Relaxed crystal structures

YBe2Al2 (I4/mmm), relaxed in r2SCAN:
{"group": "I4/mmm", "cell": {"a": 3.913, "c": 10.245}, "sites": [["Y", "2a", 0, 0, 0], ["Al", "4d", 0, 0.5, 0.25], ["Be", "4e", 0, 0, 0.3948]]}

Y2Be9Al8 (R-3m), relaxed in r2SCAN:
{"group": "R-3m", "cell": {"a": 8.49, "c": 12.338}, "sites": [["Y", "6c", 0, 0, 0.3466], ["Al", "6c", 0, 0, 0.1059], ["Be", "9d", 0.5, 0, 0.5], ["Al", "18f", 0.3115, 0, 0], ["Be", "18h", 0.4988, 0.5012, 0.1609]]}

YBe2Al3 (P6/mmm), relaxed in r2SCAN:
{"group": "P6/mmm", "cell": {"a": 5.319, "c": 3.881}, "sites": [["Y", "1a", 0, 0, 0], ["Be", "2c", "1/3", "2/3", 0], ["Al", "3g", 0.5, 0, 0.5]]}

YAl2B2 (I4/mmm), relaxed in r2SCAN:
{"group": "I4/mmm", "cell": {"a": 3.733, "c": 9.443}, "sites": [["Y", "2a", 0, 0, 0], ["Al", "4d", 0, 0.5, 0.25], ["B", "4e", 0, 0, 0.3996]]}

YBe3Al (I-4m2), relaxed in r2SCAN:
{"group": "I-4m2", "cell": {"a": 3.844, "c": 9.764}, "sites": [["Y", "2a", 0, 0, 0], ["Al", "2c", 0, 0.5, 0.25], ["Be", "2d", 0, 0.5, 0.75], ["Be", "4e", 0, 0, 0.3873]]}

YBeAl3 (I4mm), relaxed in r2SCAN:
{"group": "I4mm", "cell": {"a": 4.056, "c": 10.595}, "sites": [["Y", "2a", 0, 0, 0.01], ["Al", "4b", 0, 0.5, 0.2455], ["Al", "2a", 0, 0, 0.4053], ["Be", "2a", 0, 0, 0.6207]]}

YBe2Al2 (Imma), relaxed in r2SCAN:
{"group": "Imma", "cell": {"a": 3.813, "b": 6.411, "c": 12.812}, "sites": [["Y", "4e", 0, 0.25, 0.133], ["Al", "4e", 0, 0.25, 0.8831], ["Al", "4b", 0, 0, 0.5], ["Be", "8h", 0, 0.9304, 0.2955]]}

YBe2Al2 (P4/nmm), relaxed in r2SCAN:
{"group": "P4/nmm", "origin": 2, "cell": {"a": 3.978, "c": 10.027}, "sites": [["Y", "2c", 0.25, 0.25, 0.2436], ["Be", "2a", 0.75, 0.25, 0], ["Al", "2b", 0.75, 0.25, 0.5], ["Al", "2c", 0.25, 0.25, 0.8734], ["Be", "2c", 0.25, 0.25, 0.6401]]}
